Relaxed structures from a DFT study of the reaction OH* + EtSH → SEt* + H2O (surface group's replacement) on amorphous SiO2 with 4.1 OH per nm²

They can include metastable forms and reference structures, such as a clean host or a free molecule. Learned potentials proposed many of the starting structures, and made any amorphous part.

A slab (C2H18O60SSi29), relaxed in r2SCAN+rVV10 with the first 34 atoms held:
110
Lattice="12.0481 0 0 -0.1842 12.0409 0 0 0 27.5" pbc="T T F"
H 6.495 8.504 6
H 1.397 2.37 6.221
H 5.891 4.253 6.189
H 11.44 11.547 6.235
O 0.269 11.591 6.618
O 0.771 2.226 6.933
O 8.161 3.645 7.092
H 10.633 4.226 7.212
Si 6.606 3.958 7.436
Si 6.571 8.685 7.449
Si 0.771 0.764 7.654
O 7.192 10.182 7.743
H 2.94 4.14 7.884
Si 9.444 3.98 8.027
O 5.941 2.668 8.148
O 7.549 7.546 8.092
O 5.076 8.57 8.086
O 2.237 0.405 8.21
O 6.488 5.182 8.481
O 9.145 0.083 8.704
O 11.695 0.874 8.784
O 9.067 5.368 8.81
O 3.884 10.753 8.875
O 9.703 2.679 8.951
Si 7.654 6.183 8.968
Si 7.948 10.878 9
Si 3.326 0.06 9.347
Si 10.2 1.178 9.301
Si 4.285 9.267 9.312
O 8.806 9.659 9.647
O 2.968 8.441 9.835
O 6.863 11.426 10.101
O 5.329 9.28 10.562
O 2.308 11.819 10.685
Si 3.016 4.292 9.328
O 3.019 5.888 9.455
O 4.472 1.163 9.66
Si 5.366 2.513 9.668
O 4.383 3.743 9.991
O 1.803 3.587 10.146
O 7.318 6.421 10.535
Si 2.854 7.018 10.565
O 6.531 2.618 10.806
O 10.342 1.092 10.903
Si 9.195 9.47 11.215
O 1.404 6.785 11.257
O 11.724 3.27 11.546
O 10.679 9.998 11.5
O 4.134 7.026 11.575
Si 1.291 3.311 11.66
O 8.997 7.958 11.717
Si 7.102 11.486 11.706
O 9.038 3.173 11.789
Si 10.448 2.357 11.92
Si 4.959 8.4 11.91
Si 7.602 2.432 12.014
Si 7.653 7.078 11.967
Si 2.008 0.28 12.141
O 7.953 0.857 12.054
O 8.176 10.358 12.103
O 1.947 1.918 12.218
O 0.33 11.787 12.371
O 6.403 7.991 12.496
O 1.691 4.577 12.626
Si 1.17 6.127 12.724
O 5.857 11.308 12.722
O 3.96 9.255 12.843
Si 11.418 10.581 12.813
O 7.94 6.033 13.158
O 11.704 6.16 13.31
O 2.76 11.625 13.272
O 10.728 1.821 13.409
O 0.217 9.325 13.371
O 7.103 2.766 13.518
O 1.958 7.179 13.694
O 10.353 11.239 13.87
Si 3.362 10.271 13.955
H 3.076 3.073 14.253
Si 1.161 8.45 14.364
Si 5.947 11.264 14.374
Si 10.283 0.702 14.483
H 8.005 10.377 14.477
Si 8.258 6.404 14.723
O 8.739 0.989 14.842
H 5.009 4.537 14.838
Si 11.206 6.575 14.825
O 9.708 7.151 14.757
O 6.213 0.721 14.935
Si 7.35 1.865 14.875
O 2.276 9.492 14.879
O 7.128 10.256 14.861
O 4.567 10.668 14.936
H 3.499 5.442 14.989
H 7.005 8.238 15.168
C 3.321 3.3 15.289
C 4.075 4.611 15.4
O 7.111 7.303 15.393
O 0.149 7.739 15.413
O 8.408 5.03 15.584
H 3.903 2.478 15.706
O 11.221 0.85 15.798
H 1.199 2.246 15.82
H -0.067 4.713 15.837
O 11.169 5.261 15.776
H 9.327 4.857 15.856
H 7.525 3.691 16.087
O 7.216 2.768 16.183
S 1.755 3.395 16.243
H 4.328 4.843 16.435
H 10.8 1.028 16.64

A slab (C2H18O60SSi29), relaxed in r2SCAN+rVV10 with the first 34 atoms held:
110
Lattice="12.0481 0 0 -0.1842 12.0409 0 0 0 27.5" pbc="T T F"
H 6.495 8.504 6
H 1.397 2.37 6.221
H 5.891 4.253 6.189
H 11.44 11.547 6.235
O 0.269 11.591 6.618
O 0.771 2.226 6.933
O 8.161 3.645 7.092
H 10.633 4.226 7.212
Si 6.606 3.958 7.436
Si 6.571 8.685 7.449
Si 0.771 0.764 7.654
O 7.192 10.182 7.743
H 2.94 4.14 7.884
Si 9.444 3.98 8.027
O 5.941 2.668 8.148
O 7.549 7.546 8.092
O 5.076 8.57 8.086
O 2.237 0.405 8.21
O 6.488 5.182 8.481
O 9.145 0.083 8.704
O 11.695 0.874 8.784
O 9.067 5.368 8.81
O 3.884 10.753 8.875
O 9.703 2.679 8.951
Si 7.654 6.183 8.968
Si 7.948 10.878 9
Si 3.326 0.06 9.347
Si 10.2 1.178 9.301
Si 4.285 9.267 9.312
O 8.806 9.659 9.647
O 2.968 8.441 9.835
O 6.863 11.426 10.101
O 5.329 9.28 10.562
O 2.308 11.819 10.685
Si 3.018 4.294 9.326
O 3.007 5.888 9.464
O 4.47 1.165 9.662
Si 5.368 2.514 9.669
O 4.382 3.745 9.991
O 1.802 3.578 10.131
O 7.32 6.419 10.536
Si 2.848 7.021 10.573
O 6.532 2.627 10.805
O 10.352 1.093 10.903
Si 9.198 9.471 11.215
O 1.402 6.789 11.275
O 11.726 3.272 11.546
O 10.684 9.996 11.496
Si 1.292 3.308 11.642
O 4.131 7.028 11.578
O 9.002 7.957 11.712
Si 7.108 11.487 11.706
O 9.045 3.174 11.791
Si 10.452 2.353 11.925
Si 4.962 8.4 11.911
O 7.963 0.861 12.029
Si 7.607 2.432 12.01
Si 7.658 7.079 11.967
Si 2.01 0.279 12.141
O 8.178 10.357 12.101
O 1.946 1.92 12.22
O 0.337 11.781 12.38
O 6.406 7.991 12.492
O 1.698 4.57 12.617
Si 1.179 6.123 12.742
O 5.868 11.319 12.731
O 3.965 9.262 12.841
Si 11.419 10.574 12.814
O 7.947 6.04 13.163
O 2.772 11.635 13.271
O 10.745 1.825 13.417
O 11.725 6.125 13.36
O 0.224 9.312 13.361
O 7.11 2.756 13.514
O 1.97 7.175 13.709
O 10.355 11.227 13.868
Si 3.372 10.278 13.952
H 3.801 4.218 14.303
Si 1.172 8.455 14.364
Si 5.955 11.274 14.384
Si 10.3 0.694 14.494
H 1.424 3.052 14.512
H 8.029 10.442 14.584
Si 8.262 6.429 14.725
O 8.732 0.94 14.787
O 9.718 7.167 14.752
O 6.21 0.731 14.95
Si 7.374 1.85 14.869
Si 11.213 6.592 14.857
O 2.281 9.503 14.874
O 7.128 10.26 14.876
O 4.572 10.673 14.937
H 7.036 8.285 15.161
C 3.945 4.229 15.385
O 7.123 7.345 15.38
O 0.164 7.755 15.425
H 3.646 2.092 15.646
H 5.017 4.188 15.585
O 8.4 5.062 15.6
H 3.558 5.171 15.774
O 11.118 0.835 15.867
H 11.984 1.268 15.905
S 1.451 3.032 15.854
H 9.307 4.909 15.921
O 11.145 5.319 15.864
C 3.274 3.038 16.04
H 11.941 4.782 16.022
H 7.582 3.686 16.066
O 7.268 2.765 16.171
H 3.429 3.031 17.12

A slab (C2H18O60SSi29), relaxed in r2SCAN+rVV10 with the first 34 atoms held:
110
Lattice="12.0481 0 0 -0.1842 12.0409 0 0 0 27.5" pbc="T T F"
H 6.495 8.504 6
H 1.397 2.37 6.221
H 5.891 4.253 6.189
H 11.44 11.547 6.236
O 0.269 11.59 6.618
O 0.771 2.226 6.933
O 8.161 3.645 7.092
H 10.634 4.226 7.212
Si 6.606 3.958 7.436
Si 6.571 8.685 7.449
Si 0.771 0.764 7.654
O 7.192 10.182 7.744
H 2.94 4.14 7.884
Si 9.444 3.98 8.027
O 5.941 2.668 8.148
O 7.549 7.546 8.092
O 5.076 8.57 8.086
O 2.237 0.405 8.21
O 6.488 5.182 8.481
O 9.145 0.083 8.704
O 11.695 0.874 8.784
O 9.067 5.368 8.81
O 3.884 10.753 8.875
O 9.703 2.679 8.951
Si 7.654 6.183 8.968
Si 7.948 10.878 9
Si 3.326 0.06 9.346
Si 10.2 1.178 9.301
Si 4.285 9.267 9.312
O 8.806 9.659 9.647
O 2.968 8.441 9.835
O 6.863 11.426 10.101
O 5.329 9.28 10.562
O 2.308 11.819 10.685
Si 3.018 4.294 9.325
O 3.008 5.888 9.463
O 4.47 1.165 9.662
Si 5.367 2.514 9.669
O 4.382 3.745 9.991
O 1.802 3.579 10.131
O 7.321 6.419 10.535
Si 2.849 7.021 10.572
O 6.532 2.627 10.804
O 10.354 1.095 10.903
Si 9.197 9.472 11.215
O 1.402 6.786 11.273
O 11.726 3.275 11.547
O 10.683 9.998 11.498
Si 1.292 3.308 11.642
O 4.132 7.027 11.577
O 9.002 7.958 11.713
Si 7.108 11.488 11.706
O 9.044 3.176 11.79
Si 10.453 2.356 11.925
Si 4.962 8.4 11.91
O 7.965 0.861 12.028
Si 7.607 2.432 12.009
Si 7.659 7.079 11.967
Si 2.01 0.279 12.141
O 8.177 10.357 12.102
O 1.946 1.919 12.218
O 0.338 11.781 12.382
O 6.406 7.989 12.492
O 1.701 4.569 12.618
Si 1.18 6.122 12.742
O 5.868 11.322 12.731
O 3.965 9.261 12.84
Si 11.417 10.576 12.817
O 7.949 6.04 13.163
O 2.772 11.634 13.271
O 10.745 1.827 13.417
O 11.726 6.122 13.36
O 0.22 9.314 13.366
O 7.106 2.755 13.512
O 1.97 7.176 13.708
O 10.354 11.232 13.871
Si 3.372 10.277 13.952
H 3.789 4.362 14.402
Si 1.171 8.455 14.365
Si 5.955 11.275 14.385
Si 10.297 0.7 14.496
H 1.479 3.074 14.515
H 8.03 10.444 14.581
Si 8.264 6.429 14.725
O 8.731 0.949 14.79
O 9.72 7.166 14.754
Si 7.368 1.854 14.87
Si 11.214 6.588 14.858
O 2.281 9.503 14.875
O 7.13 10.262 14.875
O 4.573 10.671 14.937
O 6.209 0.731 14.952
H 7.037 8.285 15.159
O 7.125 7.346 15.38
O 0.166 7.751 15.427
C 3.897 4.367 15.488
O 8.4 5.063 15.602
H 3.704 2.215 15.722
H 4.963 4.383 15.722
O 11.113 0.848 15.87
H 11.991 1.253 15.902
S 1.456 3.038 15.856
H 9.308 4.906 15.917
H 3.447 5.284 15.873
O 11.145 5.313 15.862
H 11.935 4.762 16.005
C 3.269 3.136 16.109
H 7.574 3.691 16.065
O 7.254 2.771 16.17
H 3.385 3.126 17.193

A slab (C2H16O59SSi29), relaxed in r2SCAN+rVV10 with the first 34 atoms held:
107
Lattice="12.0481 0 0 -0.1842 12.0409 0 0 0 27.5" pbc="T T F"
H 6.495 8.504 6
H 1.397 2.37 6.221
H 5.891 4.253 6.189
H 11.44 11.547 6.235
O 0.269 11.591 6.618
O 0.771 2.226 6.933
O 8.161 3.645 7.092
H 10.633 4.226 7.212
Si 6.606 3.958 7.436
Si 6.571 8.685 7.449
Si 0.771 0.764 7.654
O 7.192 10.182 7.743
H 2.94 4.14 7.884
Si 9.444 3.98 8.027
O 5.941 2.668 8.148
O 7.549 7.546 8.092
O 5.076 8.57 8.086
O 2.237 0.405 8.21
O 6.488 5.182 8.481
O 9.145 0.083 8.704
O 11.695 0.874 8.784
O 9.067 5.368 8.81
O 3.884 10.753 8.875
O 9.703 2.679 8.951
Si 7.654 6.183 8.968
Si 7.948 10.878 9
Si 3.326 0.06 9.347
Si 10.2 1.178 9.301
Si 4.285 9.267 9.312
O 8.806 9.659 9.647
O 2.968 8.441 9.835
O 6.863 11.426 10.101
O 5.329 9.28 10.562
O 2.308 11.819 10.685
Si 3.017 4.295 9.329
O 3.014 5.891 9.452
O 4.469 1.165 9.661
Si 5.366 2.515 9.668
O 4.385 3.748 9.988
O 1.81 3.594 10.158
O 7.323 6.417 10.537
Si 2.852 7.017 10.566
O 6.532 2.625 10.802
O 10.347 1.092 10.902
Si 9.192 9.478 11.219
O 1.406 6.774 11.268
O 11.731 3.269 11.549
O 10.672 10.008 11.524
O 4.135 7.024 11.571
Si 1.298 3.307 11.669
O 9.001 7.962 11.712
Si 7.101 11.493 11.707
O 9.042 3.179 11.776
Si 10.449 2.359 11.915
Si 4.962 8.396 11.908
O 7.954 0.866 12.042
Si 7.605 2.44 12.008
Si 7.658 7.082 11.966
Si 2.011 0.277 12.14
O 8.172 10.364 12.105
O 1.95 1.912 12.224
O 0.335 11.784 12.375
O 6.407 7.996 12.487
O 1.689 4.566 12.652
Si 1.176 6.118 12.738
O 5.856 11.322 12.725
O 3.966 9.248 12.846
Si 11.416 10.59 12.834
O 7.944 6.054 13.173
O 11.713 6.13 13.346
O 2.766 11.615 13.267
O 10.723 1.828 13.407
O 0.211 9.327 13.394
O 7.111 2.78 13.509
O 1.959 7.178 13.701
O 10.383 11.26 13.915
Si 3.372 10.266 13.953
Si 1.166 8.448 14.372
Si 5.945 11.293 14.379
Si 10.284 0.734 14.518
H 8.031 10.495 14.607
Si 8.235 6.471 14.732
O 8.719 0.98 14.816
Si 11.194 6.589 14.838
O 9.708 7.184 14.759
O 6.197 0.752 14.933
H 1.214 1.293 14.862
Si 7.347 1.884 14.871
O 2.283 9.492 14.883
O 7.128 10.294 14.879
O 4.569 10.676 14.937
H 7.047 8.365 15.134
O 7.113 7.424 15.356
O 0.158 7.731 15.427
H 0.81 11.654 15.39
O 8.329 5.122 15.637
C 0.985 0.654 15.716
O 11.091 5.298 15.829
H 11.77 4.621 15.869
H 9.232 4.936 15.943
H 7.496 3.728 16.074
O 7.245 2.789 16.177
S 11.335 1.053 16.307
H 2.992 0.622 16.472
C 1.99 0.865 16.832
H 1.994 1.902 17.17
H 1.769 0.227 17.687

A slab (C2H16O59SSi29), relaxed in r2SCAN+rVV10 with the first 34 atoms held:
107
Lattice="12.0481 0 0 -0.1842 12.0409 0 0 0 27.5" pbc="T T F"
H 6.495 8.504 6
H 1.397 2.37 6.221
H 5.891 4.253 6.189
H 11.44 11.547 6.235
O 0.269 11.591 6.618
O 0.771 2.226 6.933
O 8.161 3.645 7.092
H 10.633 4.226 7.212
Si 6.606 3.958 7.436
Si 6.571 8.685 7.449
Si 0.771 0.764 7.654
O 7.192 10.182 7.743
H 2.94 4.14 7.884
Si 9.444 3.98 8.027
O 5.941 2.668 8.148
O 7.549 7.546 8.092
O 5.076 8.57 8.086
O 2.237 0.405 8.21
O 6.488 5.182 8.481
O 9.145 0.083 8.704
O 11.695 0.874 8.784
O 9.067 5.368 8.81
O 3.884 10.753 8.875
O 9.703 2.679 8.951
Si 7.654 6.183 8.968
Si 7.948 10.878 9
Si 3.326 0.06 9.347
Si 10.2 1.178 9.301
Si 4.285 9.267 9.312
O 8.806 9.659 9.647
O 2.968 8.441 9.835
O 6.863 11.426 10.101
O 5.329 9.28 10.562
O 2.308 11.819 10.685
Si 3.019 4.296 9.329
O 3.015 5.892 9.456
O 4.47 1.165 9.66
Si 5.367 2.515 9.67
O 4.388 3.749 9.987
O 1.813 3.594 10.157
O 7.323 6.418 10.537
Si 2.853 7.019 10.569
O 6.529 2.623 10.811
O 10.354 1.097 10.902
Si 9.198 9.471 11.214
O 1.408 6.779 11.272
O 11.731 3.284 11.543
O 10.687 9.989 11.496
O 4.134 7.028 11.576
Si 1.299 3.309 11.668
O 9.002 7.959 11.714
Si 7.109 11.491 11.704
O 9.042 3.184 11.772
Si 10.453 2.37 11.906
Si 4.96 8.401 11.911
O 7.969 0.863 12.031
Si 7.611 2.435 12.01
Si 7.656 7.082 11.967
Si 2.012 0.278 12.144
O 8.18 10.36 12.102
O 1.942 1.912 12.22
O 0.338 11.775 12.375
O 6.407 7.997 12.49
O 1.692 4.569 12.65
Si 1.18 6.119 12.741
O 5.867 11.326 12.727
O 3.966 9.256 12.849
Si 11.422 10.571 12.811
O 7.943 6.055 13.175
O 11.717 6.131 13.349
O 2.769 11.621 13.268
O 10.73 1.838 13.399
O 0.211 9.31 13.382
O 7.138 2.757 13.523
O 1.962 7.175 13.71
O 10.344 11.228 13.856
Si 3.371 10.275 13.959
Si 1.17 8.45 14.373
Si 5.955 11.279 14.379
Si 10.311 0.705 14.472
H 8.015 10.416 14.468
Si 8.24 6.464 14.735
O 8.747 0.923 14.803
Si 11.2 6.592 14.839
O 9.711 7.182 14.764
Si 7.389 1.849 14.876
O 2.282 9.496 14.883
O 7.144 10.27 14.857
O 4.577 10.672 14.938
O 6.228 0.73 14.954
H 7.037 8.348 15.134
O 7.12 7.412 15.373
O 0.16 7.736 15.43
O 8.343 5.113 15.636
O 11.103 5.301 15.834
H 11.801 4.644 15.886
H 9.252 4.925 15.927
S 11.539 1.033 16.145
H 7.55 3.696 16.073
O 7.333 2.749 16.188
H 10.36 10.152 16.254
H 11.83 10.305 17.218
C 10.761 10.521 17.198
H 9.62 0.201 17.351
C 10.499 12.004 17.382
H 10.282 9.961 18.005
H 11.071 0.316 18.337

A slab (C2H16O59SSi29), relaxed in r2SCAN+rVV10 with the first 34 atoms held:
107
Lattice="12.0481 0 0 -0.1842 12.0409 0 0 0 27.5" pbc="T T F"
H 6.495 8.504 6
H 1.397 2.37 6.221
H 5.891 4.253 6.189
H 11.44 11.547 6.235
O 0.269 11.591 6.618
O 0.771 2.226 6.933
O 8.161 3.645 7.092
H 10.633 4.226 7.212
Si 6.606 3.958 7.436
Si 6.571 8.685 7.449
Si 0.771 0.764 7.654
O 7.192 10.182 7.743
H 2.94 4.14 7.884
Si 9.444 3.98 8.027
O 5.941 2.668 8.148
O 7.549 7.546 8.092
O 5.076 8.57 8.086
O 2.237 0.405 8.21
O 6.488 5.182 8.481
O 9.145 0.083 8.704
O 11.695 0.874 8.784
O 9.067 5.368 8.81
O 3.884 10.753 8.875
O 9.703 2.679 8.951
Si 7.654 6.183 8.968
Si 7.948 10.878 9
Si 3.326 0.06 9.347
Si 10.2 1.178 9.301
Si 4.285 9.267 9.312
O 8.806 9.659 9.647
O 2.968 8.441 9.835
O 6.863 11.426 10.101
O 5.329 9.28 10.562
O 2.308 11.819 10.685
Si 3.017 4.295 9.33
O 3.015 5.892 9.457
O 4.471 1.165 9.66
Si 5.367 2.515 9.67
O 4.386 3.748 9.987
O 1.809 3.597 10.158
O 7.322 6.418 10.537
Si 2.854 7.019 10.57
O 6.527 2.623 10.814
O 10.353 1.097 10.902
Si 9.198 9.469 11.213
O 1.411 6.783 11.279
O 11.728 3.283 11.546
O 10.689 9.982 11.489
O 4.135 7.029 11.577
Si 1.296 3.309 11.67
O 9 7.958 11.717
Si 7.11 11.494 11.703
O 9.041 3.185 11.772
Si 10.451 2.368 11.911
Si 4.961 8.402 11.911
O 7.97 0.863 12.029
Si 7.61 2.435 12.012
Si 7.655 7.08 11.968
Si 2.009 0.28 12.143
O 8.183 10.362 12.103
O 1.943 1.913 12.218
O 0.334 11.776 12.364
O 6.408 7.998 12.49
O 1.688 4.568 12.653
Si 1.181 6.119 12.745
O 5.867 11.327 12.723
Si 11.432 10.563 12.799
O 3.967 9.256 12.85
O 7.941 6.053 13.175
O 2.765 11.621 13.268
O 10.725 1.835 13.403
O 11.717 6.144 13.352
O 0.237 9.308 13.358
O 7.139 2.75 13.527
O 1.97 7.167 13.719
O 10.356 11.201 13.858
Si 3.374 10.279 13.958
Si 1.181 8.451 14.365
H 7.988 10.343 14.36
Si 5.961 11.273 14.374
Si 10.33 0.681 14.467
Si 8.237 6.464 14.735
O 8.769 0.928 14.799
Si 11.199 6.609 14.84
O 9.706 7.187 14.762
O 7.148 10.25 14.829
Si 7.407 1.841 14.878
O 2.287 9.498 14.885
O 4.579 10.677 14.937
O 6.25 0.716 14.959
H 7.031 8.346 15.136
O 7.114 7.409 15.37
O 0.155 7.762 15.424
O 8.345 5.114 15.637
O 11.115 5.326 15.845
H 11.852 4.719 15.947
H 9.249 4.931 15.942
S 11.639 0.94 16.091
H 7.55 3.69 16.073
O 7.339 2.744 16.189
H 11.665 10.581 16.217
H 9.196 10.929 16.609
C 11.307 11.339 16.915
C 9.918 11.014 17.423
H -0.023 11.398 17.733
H 9.934 10.056 17.948
H 9.558 11.782 18.109

A slab (C2H16O59SSi29), relaxed in r2SCAN+rVV10 with the first 34 atoms held:
107
Lattice="12.0481 0 0 -0.1842 12.0409 0 0 0 27.5" pbc="T T F"
H 6.495 8.504 6
H 1.397 2.37 6.221
H 5.891 4.253 6.189
H 11.44 11.547 6.236
O 0.269 11.59 6.618
O 0.771 2.226 6.933
O 8.161 3.645 7.092
H 10.634 4.226 7.212
Si 6.606 3.958 7.436
Si 6.571 8.685 7.449
Si 0.771 0.764 7.654
O 7.192 10.182 7.744
H 2.94 4.14 7.884
Si 9.444 3.98 8.027
O 5.941 2.668 8.148
O 7.549 7.546 8.092
O 5.076 8.57 8.086
O 2.237 0.405 8.21
O 6.488 5.182 8.481
O 9.145 0.083 8.704
O 11.695 0.874 8.784
O 9.067 5.368 8.81
O 3.884 10.753 8.875
O 9.703 2.679 8.951
Si 7.654 6.183 8.968
Si 7.948 10.878 9
Si 3.326 0.06 9.346
Si 10.2 1.178 9.301
Si 4.285 9.267 9.312
O 8.806 9.659 9.647
O 2.968 8.441 9.835
O 6.863 11.426 10.101
O 5.329 9.28 10.562
O 2.308 11.819 10.685
Si 3.018 4.296 9.329
O 3.015 5.892 9.454
O 4.47 1.165 9.66
Si 5.367 2.515 9.67
O 4.387 3.749 9.987
O 1.812 3.593 10.157
O 7.324 6.417 10.538
Si 2.852 7.018 10.569
O 6.528 2.622 10.811
O 10.355 1.098 10.902
Si 9.198 9.472 11.214
O 1.407 6.778 11.271
O 11.731 3.286 11.544
O 10.687 9.989 11.498
O 4.135 7.026 11.575
Si 1.3 3.31 11.669
O 9.002 7.959 11.714
Si 7.11 11.492 11.704
O 9.042 3.185 11.77
Si 10.453 2.372 11.906
Si 4.96 8.4 11.91
O 7.97 0.863 12.031
Si 7.611 2.435 12.009
Si 7.657 7.082 11.967
Si 2.012 0.277 12.144
O 8.18 10.36 12.101
O 1.942 1.911 12.219
O 0.338 11.773 12.378
O 6.406 7.996 12.49
O 1.694 4.569 12.649
Si 1.181 6.119 12.74
O 5.867 11.327 12.726
O 3.966 9.255 12.847
Si 11.42 10.572 12.815
O 7.946 6.057 13.177
O 11.717 6.129 13.35
O 2.77 11.62 13.268
O 10.727 1.842 13.4
O 0.205 9.311 13.392
O 7.138 2.757 13.522
O 1.963 7.178 13.706
O 10.34 11.231 13.856
Si 3.372 10.273 13.958
Si 1.17 8.449 14.376
Si 5.956 11.281 14.378
Si 10.311 0.708 14.473
H 8.019 10.425 14.47
Si 8.241 6.469 14.736
O 8.746 0.927 14.804
Si 11.202 6.588 14.841
O 9.714 7.183 14.766
Si 7.388 1.851 14.875
O 2.282 9.496 14.883
O 7.146 10.273 14.853
O 4.581 10.668 14.936
O 6.227 0.731 14.953
H 7.037 8.354 15.122
O 7.121 7.42 15.369
O 0.164 7.73 15.434
O 8.339 5.121 15.642
O 11.1 5.296 15.832
H 11.791 4.632 15.877
H 9.248 4.927 15.927
S 11.544 1.034 16.141
H 7.548 3.7 16.07
O 7.327 2.755 16.185
H 10.46 10.113 16.215
H -0.102 10.313 17.144
C 10.87 10.485 17.154
H 9.666 0.112 17.351
C 10.553 11.953 17.366
H 10.437 9.893 17.964
H 11.122 0.263 18.323

A slab (C2H16O59SSi29), relaxed in r2SCAN+rVV10 with the first 34 atoms held:
107
Lattice="12.0481 0 0 -0.1842 12.0409 0 0 0 27.5" pbc="T T F"
H 6.495 8.504 6
H 1.397 2.37 6.221
H 5.891 4.253 6.189
H 11.44 11.547 6.235
O 0.269 11.591 6.618
O 0.771 2.226 6.933
O 8.161 3.645 7.092
H 10.633 4.226 7.212
Si 6.606 3.958 7.436
Si 6.571 8.685 7.449
Si 0.771 0.764 7.654
O 7.192 10.182 7.743
H 2.94 4.14 7.884
Si 9.444 3.98 8.027
O 5.941 2.668 8.148
O 7.549 7.546 8.092
O 5.076 8.57 8.086
O 2.237 0.405 8.21
O 6.488 5.182 8.481
O 9.145 0.083 8.704
O 11.695 0.874 8.784
O 9.067 5.368 8.81
O 3.884 10.753 8.875
O 9.703 2.679 8.951
Si 7.654 6.183 8.968
Si 7.948 10.878 9
Si 3.326 0.06 9.347
Si 10.2 1.178 9.301
Si 4.285 9.267 9.312
O 8.806 9.659 9.647
O 2.968 8.441 9.835
O 6.863 11.426 10.101
O 5.329 9.28 10.562
O 2.308 11.819 10.685
Si 3.024 4.287 9.322
O 3.028 5.884 9.435
O 4.471 1.163 9.661
Si 5.365 2.513 9.666
O 4.392 3.748 9.991
O 1.82 3.553 10.125
O 7.334 6.407 10.54
Si 2.858 7.009 10.549
O 6.53 2.619 10.803
O 10.34 1.098 10.906
O 1.404 6.758 11.223
Si 9.18 9.487 11.221
O 11.754 3.265 11.535
O 10.648 10.047 11.526
Si 1.326 3.285 11.647
O 4.137 7.014 11.559
O 9.043 3.191 11.736
O 9.022 7.964 11.672
Si 7.083 11.497 11.705
Si 10.456 2.385 11.894
Si 4.977 8.376 11.908
Si 7.614 2.455 11.996
Si 7.701 7.069 11.968
Si 1.993 0.257 12.142
O 7.931 0.871 12.084
O 8.14 10.358 12.108
O 1.961 1.893 12.22
O 0.305 11.798 12.387
O 6.416 7.945 12.494
O 1.761 4.551 12.591
Si 1.183 6.08 12.683
O 5.808 11.334 12.692
Si 11.38 10.607 12.849
O 3.996 9.213 12.881
O 8.08 6.047 13.153
O 11.717 6.025 13.265
O 2.719 11.554 13.26
O 10.688 1.896 13.41
O 0.144 9.343 13.434
O 7.157 2.845 13.51
O 1.911 7.17 13.657
O 10.325 11.295 13.908
Si 3.329 10.215 13.963
Si 5.868 11.353 14.34
Si 1.082 8.397 14.364
Si 10.284 0.772 14.485
H 7.983 10.645 14.545
Si 8.403 6.557 14.688
O 8.478 8.168 14.719
O 6.133 0.843 14.832
Si 7.351 1.908 14.843
O 8.727 1.031 14.868
Si 11.451 6.181 14.89
H 7.685 8.706 14.855
O 2.237 9.421 14.876
O 7.103 10.457 14.893
O 4.518 10.714 14.933
O 9.877 6.031 15.12
O 0.056 7.619 15.363
H 5.232 3.936 15.567
H 11.932 4.144 15.697
O 0.21 5.047 15.72
O 7.29 6.007 15.712
O 11.243 1.051 15.761
H 7.391 5.079 15.992
H 11.215 0.454 16.51
H 4.86 2.492 16.532
C 5.407 3.433 16.518
S 7.213 3.015 16.627
H 3.964 4.543 17.638
H 5.574 5.27 17.648
C 5.033 4.324 17.685
H 5.241 3.837 18.638
